Relaxed surfaces of InSbS3 (Pnma)

Miller indices refer to the conventional cell with roughly a = 9.4 Å, b = 3.8 Å, c = 13.6 Å. A slab's termination, or an adsorbate's site, needn't be the most stable one. Unless it was free, the lattice is the bulk crystal's, which may come from another functional.

A (001) slab (4 In, 12 S and 4 Sb atoms), relaxed in r2SCAN:
20
Lattice="3.8386 0 0 0 9.4123 0 0 0 26.6701" pbc="T T F"
S 2.879 6.396 7.173
Sb 0.96 4.961 8.124
S 0.96 0.122 8.324
In 2.879 8.09 9.21
S 2.879 3.215 9.798
S 0.96 6.285 10.169
In 0.96 1.362 10.548
S 2.879 9.35 11.479
Sb 2.879 4.403 11.999
S 0.96 2.877 12.735
S 0.96 7.583 13.935
Sb 2.879 9.109 14.671
S 2.879 4.644 15.191
In 0.96 6.068 16.122
S 0.96 1.579 16.501
S 2.879 7.922 16.872
In 2.879 3.384 17.46
S 0.96 4.828 18.346
Sb 0.96 0.255 18.546
S 2.879 1.69 19.497

A (001) slab with H added as an adsorbate (1 H, 8 In, 24 S and 8 Sb atoms), relaxed in r2SCAN with the first 20 atoms held:
41
Lattice="7.6772 0 0 0 9.4123 0 0 0 26.6701" pbc="T T F"
S 2.879 6.396 5.923
S 6.718 6.396 5.923
Sb 0.96 4.961 6.874
Sb 4.798 4.961 6.874
S 0.96 0.122 7.074
S 4.798 0.122 7.074
In 2.879 8.09 7.96
In 6.718 8.09 7.96
S 2.879 3.215 8.548
S 6.718 3.215 8.548
S 0.96 6.285 8.919
S 4.798 6.285 8.919
In 0.96 1.362 9.298
In 4.798 1.362 9.298
S 2.879 9.35 10.229
S 6.718 9.35 10.229
Sb 2.879 4.403 10.749
Sb 6.718 4.403 10.749
S 0.96 2.877 11.485
S 4.798 2.877 11.485
S 0.935 7.42 12.571
S 4.795 7.461 12.599
Sb 2.844 8.927 13.175
Sb 6.725 8.933 13.211
S 2.873 4.665 14.067
S 6.756 4.676 14.064
In 0.974 6.161 14.945
In 4.799 6.132 14.965
S 4.64 1.512 15.287
S 0.916 1.787 15.432
S 6.724 7.939 15.573
S 2.857 7.95 15.562
In 6.449 3.135 16.042
In 2.892 3.387 16.294
S 4.875 4.78 17.177
S 1.107 5.046 17.348
Sb 4.717 0.242 17.388
Sb 0.895 0.35 17.41
H 2.068 5.858 17.825
S 6.62 1.686 18.321
S 2.868 1.679 18.374

A (001) slab with H added as an adsorbate (1 H, 8 In, 24 S and 8 Sb atoms), relaxed in r2SCAN with the first 20 atoms held:
41
Lattice="7.6772 0 0 0 9.4123 0 0 0 26.6701" pbc="T T F"
S 2.879 6.396 5.923
S 6.718 6.396 5.923
Sb 0.96 4.961 6.874
Sb 4.798 4.961 6.874
S 0.96 0.122 7.074
S 4.798 0.122 7.074
In 2.879 8.09 7.96
In 6.718 8.09 7.96
S 2.879 3.215 8.548
S 6.718 3.215 8.548
S 0.96 6.285 8.919
S 4.798 6.285 8.919
In 0.96 1.362 9.298
In 4.798 1.362 9.298
S 2.879 9.35 10.229
S 6.718 9.35 10.229
Sb 2.879 4.403 10.749
Sb 6.718 4.403 10.749
S 0.96 2.877 11.485
S 4.798 2.877 11.485
S 0.957 7.48 12.505
S 4.798 7.371 12.594
Sb 2.929 8.907 13.192
Sb 6.665 8.909 13.195
S 2.846 4.593 14.106
S 6.75 4.591 14.109
In 0.959 6.186 14.768
In 4.798 6.038 15.005
S 4.796 1.507 15.364
S 0.956 1.628 15.401
S 2.873 7.872 15.55
S 6.72 7.872 15.551
In 2.963 3.212 16.273
In 6.626 3.211 16.277
S 0.957 4.735 17.188
S 4.794 4.734 17.231
Sb 0.958 0.208 17.376
Sb 4.795 0.177 17.41
S 2.882 1.555 18.391
S 6.71 1.553 18.392
H 0.965 5.003 18.507

A (001) slab (8 In, 24 S and 8 Sb atoms), relaxed in r2SCAN with the first 20 atoms held:
40
Lattice="7.6772 0 0 0 9.4123 0 0 0 26.6701" pbc="T T F"
S 2.879 6.396 5.923
S 6.718 6.396 5.923
Sb 0.96 4.961 6.874
Sb 4.798 4.961 6.874
S 0.96 0.122 7.074
S 4.798 0.122 7.074
In 2.879 8.09 7.96
In 6.718 8.09 7.96
S 2.879 3.215 8.548
S 6.718 3.215 8.548
S 0.96 6.285 8.919
S 4.798 6.285 8.919
In 0.96 1.362 9.298
In 4.798 1.362 9.298
S 2.879 9.35 10.229
S 6.718 9.35 10.229
Sb 2.879 4.403 10.749
Sb 6.718 4.403 10.749
S 0.96 2.877 11.485
S 4.798 2.877 11.485
S 0.959 7.567 12.67
S 4.797 7.564 12.676
Sb 2.875 9.091 13.407
Sb 6.715 9.091 13.411
S 2.88 4.631 13.933
S 6.717 4.633 13.933
In 0.96 6.053 14.865
In 4.797 6.055 14.867
S 0.963 1.562 15.242
S 4.803 1.565 15.245
S 2.875 7.905 15.614
S 6.718 7.905 15.615
In 2.88 3.367 16.202
In 6.717 3.368 16.203
S 0.961 4.808 17.088
S 4.799 4.812 17.089
Sb 0.968 0.234 17.285
Sb 4.807 0.242 17.293
S 2.881 1.672 18.241
S 6.722 1.673 18.24

A (001) slab (8 In, 24 S and 8 Sb atoms), relaxed in HSE06+D4 with the first 20 atoms held:
40
Lattice="7.6772 0 0 0 9.4123 0 0 0 26.6701" pbc="T T F"
S 2.879 6.396 5.923
S 6.718 6.396 5.923
Sb 0.96 4.961 6.874
Sb 4.798 4.961 6.874
S 0.96 0.122 7.074
S 4.798 0.122 7.074
In 2.879 8.09 7.96
In 6.718 8.09 7.96
S 2.879 3.215 8.548
S 6.718 3.215 8.548
S 0.96 6.285 8.919
S 4.798 6.285 8.919
In 0.96 1.362 9.298
In 4.798 1.362 9.298
S 2.879 9.35 10.229
S 6.718 9.35 10.229
Sb 2.879 4.403 10.749
Sb 6.718 4.403 10.749
S 0.96 2.877 11.485
S 4.798 2.877 11.485
S 0.96 7.591 12.52
S 4.798 7.591 12.52
Sb 2.879 9.117 13.221
Sb 6.718 9.117 13.221
S 2.879 4.679 13.734
S 6.718 4.679 13.734
In 0.96 6.093 14.671
In 4.798 6.093 14.671
S 0.96 1.54 14.94
S 4.798 1.54 14.94
S 2.879 7.92 15.423
S 6.718 7.92 15.423
In 2.879 3.355 15.929
In 6.718 3.355 15.929
S 0.96 4.779 16.823
S 4.798 4.779 16.823
Sb 0.96 0.225 16.978
Sb 4.798 0.225 16.978
S 2.879 1.661 17.904
S 6.718 1.661 17.904

A (001) slab with H added as an adsorbate (1 H, 8 In, 24 S and 8 Sb atoms), relaxed in HSE06+D4 with the first 20 atoms held:
41
Lattice="7.6772 0 0 0 9.4123 0 0 0 26.6701" pbc="T T F"
S 2.879 6.396 5.923
S 6.718 6.396 5.923
Sb 0.96 4.961 6.874
Sb 4.798 4.961 6.874
S 0.96 0.122 7.074
S 4.798 0.122 7.074
In 2.879 8.09 7.96
In 6.718 8.09 7.96
S 2.879 3.215 8.548
S 6.718 3.215 8.548
S 0.96 6.285 8.919
S 4.798 6.285 8.919
In 0.96 1.362 9.298
In 4.798 1.362 9.298
S 2.879 9.35 10.229
S 6.718 9.35 10.229
Sb 2.879 4.403 10.749
Sb 6.718 4.403 10.749
S 0.96 2.877 11.485
S 4.798 2.877 11.485
S 4.831 7.345 12.394
S 0.971 7.444 12.44
Sb 2.957 8.845 13
Sb 6.685 8.855 13.027
S 2.895 4.646 13.829
S 6.688 4.66 13.819
In 0.969 6.096 14.726
In 4.793 6.109 14.73
S 1.122 1.4 14.927
S 4.842 1.708 15.074
S 2.909 7.867 15.406
S 6.699 7.861 15.408
In 7.009 3.018 15.683
In 2.874 3.293 15.983
S 0.887 4.652 16.853
Sb 1.046 0.126 17.011
Sb 4.877 0.228 17.003
S 4.656 4.924 17.059
H 3.713 5.746 17.556
S 6.81 1.598 17.917
S 2.894 1.58 17.978

A (001) slab with H added as an adsorbate (1 H, 8 In, 24 S and 8 Sb atoms), relaxed in HSE06+D4 with the first 20 atoms held:
41
Lattice="7.6772 0 0 0 9.4123 0 0 0 26.6701" pbc="T T F"
S 2.879 6.396 5.923
S 6.718 6.396 5.923
Sb 0.96 4.961 6.874
Sb 4.798 4.961 6.874
S 0.96 0.122 7.074
S 4.798 0.122 7.074
In 2.879 8.09 7.96
In 6.718 8.09 7.96
S 2.879 3.215 8.548
S 6.718 3.215 8.548
S 0.96 6.285 8.919
S 4.798 6.285 8.919
In 0.96 1.362 9.298
In 4.798 1.362 9.298
S 2.879 9.35 10.229
S 6.718 9.35 10.229
Sb 2.879 4.403 10.749
Sb 6.718 4.403 10.749
S 0.96 2.877 11.485
S 4.798 2.877 11.485
S 0.949 7.434 12.354
S 4.787 7.382 12.43
Sb 2.887 8.858 13.01
Sb 6.688 8.858 13.01
S 2.837 4.619 13.839
S 6.735 4.62 13.839
In 0.948 6.16 14.604
In 4.785 6.043 14.751
S 4.771 1.427 14.983
S 0.931 1.584 15.036
S 2.855 7.827 15.397
S 6.713 7.827 15.398
In 2.965 3.132 15.903
In 6.572 3.133 15.901
S 0.932 4.645 16.825
S 4.77 4.644 16.893
Sb 0.929 0.145 16.985
Sb 4.77 0.093 17.018
S 2.87 1.513 17.976
S 6.668 1.516 17.976
H 0.935 5.117 18.082

A (001) slab (4 In, 12 S and 4 Sb atoms), relaxed in r2SCAN+rVV10:
20
Lattice="3.824 0 0 0 9.3254 0 0 0 26.5058" pbc="T T F"
S 2.868 6.32 7.155
Sb 0.956 4.882 8.116
S 0.956 0.129 8.293
In 2.868 8.003 9.177
S 2.868 3.2 9.784
S 0.956 6.225 10.157
In 0.956 1.372 10.51
S 2.868 9.266 11.444
Sb 2.868 4.388 12.016
S 0.956 2.841 12.722
S 0.956 7.504 13.784
Sb 2.868 9.051 14.489
S 2.868 4.603 15.062
In 0.956 6.035 15.996
S 0.956 1.562 16.349
S 2.868 7.863 16.722
In 2.868 3.34 17.329
S 0.956 4.792 18.213
Sb 0.956 0.219 18.39
S 2.868 1.657 19.351

A (001) slab with H added as an adsorbate (1 H, 8 In, 24 S and 8 Sb atoms), relaxed in r2SCAN+rVV10 with the first 20 atoms held:
41
Lattice="7.6479 0 0 0 9.3254 0 0 0 26.5058" pbc="T T F"
S 2.868 6.32 5.905
S 6.692 6.32 5.905
Sb 0.956 4.882 6.866
Sb 4.78 4.882 6.866
S 0.956 0.129 7.043
S 4.78 0.129 7.043
In 2.868 8.003 7.927
In 6.692 8.003 7.927
S 2.868 3.2 8.534
S 6.692 3.2 8.534
S 0.956 6.225 8.907
S 4.78 6.225 8.907
In 0.956 1.372 9.26
In 4.78 1.372 9.26
S 2.868 9.266 10.194
S 6.692 9.266 10.194
Sb 2.868 4.388 10.766
Sb 6.692 4.388 10.766
S 0.956 2.841 11.472
S 4.78 2.841 11.472
S 0.924 7.376 12.445
S 4.767 7.419 12.477
Sb 2.82 8.907 13.025
Sb 6.692 8.913 13.053
S 2.854 4.635 13.92
S 6.717 4.65 13.914
In 0.959 6.13 14.807
In 4.769 6.106 14.831
S 4.627 1.483 15.099
S 0.917 1.738 15.228
S 2.838 7.9 15.449
S 6.695 7.897 15.453
In 6.428 3.094 15.884
In 2.87 3.335 16.134
S 4.843 4.74 17.019
Sb 4.7 0.193 17.199
Sb 0.889 0.282 17.199
S 1.084 4.997 17.188
H 2.065 5.798 17.649
S 6.603 1.656 18.133
S 2.851 1.645 18.186

A (001) slab with H added as an adsorbate (1 H, 8 In, 24 S and 8 Sb atoms), relaxed in r2SCAN+rVV10 with the first 20 atoms held:
41
Lattice="7.6479 0 0 0 9.3254 0 0 0 26.5058" pbc="T T F"
S 2.868 6.32 5.905
S 6.692 6.32 5.905
Sb 0.956 4.882 6.866
Sb 4.78 4.882 6.866
S 0.956 0.129 7.043
S 4.78 0.129 7.043
In 2.868 8.003 7.927
In 6.692 8.003 7.927
S 2.868 3.2 8.534
S 6.692 3.2 8.534
S 0.956 6.225 8.907
S 4.78 6.225 8.907
In 0.956 1.372 9.26
In 4.78 1.372 9.26
S 2.868 9.266 10.194
S 6.692 9.266 10.194
Sb 2.868 4.388 10.766
Sb 6.692 4.388 10.766
S 0.956 2.841 11.472
S 4.78 2.841 11.472
S 0.952 7.406 12.397
S 4.776 7.377 12.47
Sb 2.875 8.897 13.041
Sb 6.677 8.897 13.042
S 2.846 4.595 13.925
S 6.71 4.594 13.926
In 0.954 6.143 14.696
In 4.778 6.052 14.839
S 4.777 1.474 15.144
S 0.954 1.655 15.219
S 2.851 7.847 15.439
S 6.703 7.847 15.438
In 2.983 3.188 16.07
In 6.571 3.186 16.07
S 0.954 4.724 16.986
S 4.778 4.722 17.048
Sb 0.955 0.22 17.196
Sb 4.777 0.153 17.214
S 2.89 1.578 18.191
S 6.666 1.576 18.191
H 0.961 5.302 18.201

A (001) slab (8 In, 24 S and 8 Sb atoms), relaxed in r2SCAN+rVV10 with the first 20 atoms held:
40
Lattice="7.6479 0 0 0 9.3254 0 0 0 26.5058" pbc="T T F"
S 2.868 6.32 5.905
S 6.692 6.32 5.905
Sb 0.956 4.882 6.866
Sb 4.78 4.882 6.866
S 0.956 0.129 7.043
S 4.78 0.129 7.043
In 2.868 8.003 7.927
In 6.692 8.003 7.927
S 2.868 3.2 8.534
S 6.692 3.2 8.534
S 0.956 6.225 8.907
S 4.78 6.225 8.907
In 0.956 1.372 9.26
In 4.78 1.372 9.26
S 2.868 9.266 10.194
S 6.692 9.266 10.194
Sb 2.868 4.388 10.766
Sb 6.692 4.388 10.766
S 0.956 2.841 11.472
S 4.78 2.841 11.472
S 0.96 7.495 12.527
S 4.783 7.492 12.532
Sb 2.869 9.042 13.231
Sb 6.694 9.042 13.234
S 2.872 4.595 13.807
S 6.694 4.597 13.807
In 0.959 6.024 14.742
In 4.782 6.027 14.745
S 0.961 1.549 15.093
S 4.785 1.55 15.096
S 2.867 7.852 15.468
S 6.695 7.851 15.467
In 2.871 3.324 16.074
In 6.693 3.326 16.076
S 0.959 4.776 16.957
S 4.782 4.779 16.958
Sb 0.967 0.2 17.129
Sb 4.791 0.206 17.138
S 2.872 1.639 18.097
S 6.698 1.64 18.095

A (001) slab (8 In, 24 S and 8 Sb atoms), relaxed in HSE06+D4 with the first 20 atoms held:
40
Lattice="7.6479 0 0 0 9.3254 0 0 0 26.5058" pbc="T T F"
S 2.868 6.32 5.905
S 6.692 6.32 5.905
Sb 0.956 4.882 6.866
Sb 4.78 4.882 6.866
S 0.956 0.129 7.043
S 4.78 0.129 7.043
In 2.868 8.003 7.927
In 6.692 8.003 7.927
S 2.868 3.2 8.534
S 6.692 3.2 8.534
S 0.956 6.225 8.907
S 4.78 6.225 8.907
In 0.956 1.372 9.26
In 4.78 1.372 9.26
S 2.868 9.266 10.194
S 6.692 9.266 10.194
Sb 2.868 4.388 10.766
Sb 6.692 4.388 10.766
S 0.956 2.841 11.472
S 4.78 2.841 11.472
S 0.956 7.531 12.477
S 4.78 7.531 12.477
Sb 2.868 9.064 13.167
Sb 6.692 9.064 13.167
S 2.868 4.626 13.718
S 6.692 4.626 13.718
In 0.956 6.051 14.645
In 4.78 6.051 14.645
S 0.956 1.539 14.946
S 4.78 1.539 14.946
S 2.868 7.865 15.372
S 6.692 7.865 15.372
In 2.868 3.331 15.934
In 6.692 3.331 15.934
S 0.956 4.77 16.817
S 4.78 4.77 16.817
Sb 0.956 0.209 16.974
Sb 4.78 0.209 16.974
S 2.868 1.643 17.909
S 6.692 1.643 17.909

A (001) slab with H added as an adsorbate (1 H, 8 In, 24 S and 8 Sb atoms), relaxed in HSE06+D4 with the first 20 atoms held:
41
Lattice="7.6479 0 0 0 9.3254 0 0 0 26.5058" pbc="T T F"
S 2.868 6.32 5.905
S 6.692 6.32 5.905
Sb 0.956 4.882 6.866
Sb 4.78 4.882 6.866
S 0.956 0.129 7.043
S 4.78 0.129 7.043
In 2.868 8.003 7.927
In 6.692 8.003 7.927
S 2.868 3.2 8.534
S 6.692 3.2 8.534
S 0.956 6.225 8.907
S 4.78 6.225 8.907
In 0.956 1.372 9.26
In 4.78 1.372 9.26
S 2.868 9.266 10.194
S 6.692 9.266 10.194
Sb 2.868 4.388 10.766
Sb 6.692 4.388 10.766
S 0.956 2.841 11.472
S 4.78 2.841 11.472
S 4.804 7.287 12.361
S 0.957 7.385 12.409
Sb 2.938 8.801 12.937
Sb 6.648 8.812 12.973
S 2.88 4.601 13.812
S 6.659 4.618 13.803
In 0.961 6.06 14.712
In 4.769 6.075 14.714
S 1.12 1.382 14.926
S 4.824 1.675 15.06
S 2.9 7.824 15.374
S 6.674 7.816 15.376
In 6.976 2.99 15.682
In 2.862 3.257 15.974
S 0.886 4.632 16.845
Sb 1.039 0.098 17.008
Sb 4.854 0.201 16.996
S 4.648 4.888 17.042
H 3.697 5.699 17.54
S 6.787 1.573 17.917
S 2.885 1.557 17.977

A (001) slab with H added as an adsorbate (1 H, 8 In, 24 S and 8 Sb atoms), relaxed in HSE06+D4 with the first 20 atoms held:
41
Lattice="7.6479 0 0 0 9.3254 0 0 0 26.5058" pbc="T T F"
S 2.868 6.32 5.905
S 6.692 6.32 5.905
Sb 0.956 4.882 6.866
Sb 4.78 4.882 6.866
S 0.956 0.129 7.043
S 4.78 0.129 7.043
In 2.868 8.003 7.927
In 6.692 8.003 7.927
S 2.868 3.2 8.534
S 6.692 3.2 8.534
S 0.956 6.225 8.907
S 4.78 6.225 8.907
In 0.956 1.372 9.26
In 4.78 1.372 9.26
S 2.868 9.266 10.194
S 6.692 9.266 10.194
Sb 2.868 4.388 10.766
Sb 6.692 4.388 10.766
S 0.956 2.841 11.472
S 4.78 2.841 11.472
S 0.94 7.376 12.326
S 4.764 7.337 12.396
Sb 2.867 8.82 12.956
Sb 6.661 8.82 12.957
S 2.828 4.586 13.814
S 6.703 4.586 13.814
In 0.941 6.125 14.595
In 4.765 6.02 14.732
S 4.765 1.422 14.983
S 0.941 1.6 15.048
S 2.841 7.796 15.359
S 6.688 7.796 15.359
In 2.975 3.125 15.898
In 6.554 3.124 15.898
S 0.942 4.643 16.819
S 4.765 4.643 16.884
Sb 4.765 0.09 17.023
Sb 0.941 0.152 16.992
S 2.876 1.516 17.984
S 6.655 1.516 17.984
H 0.945 5.189 18.046
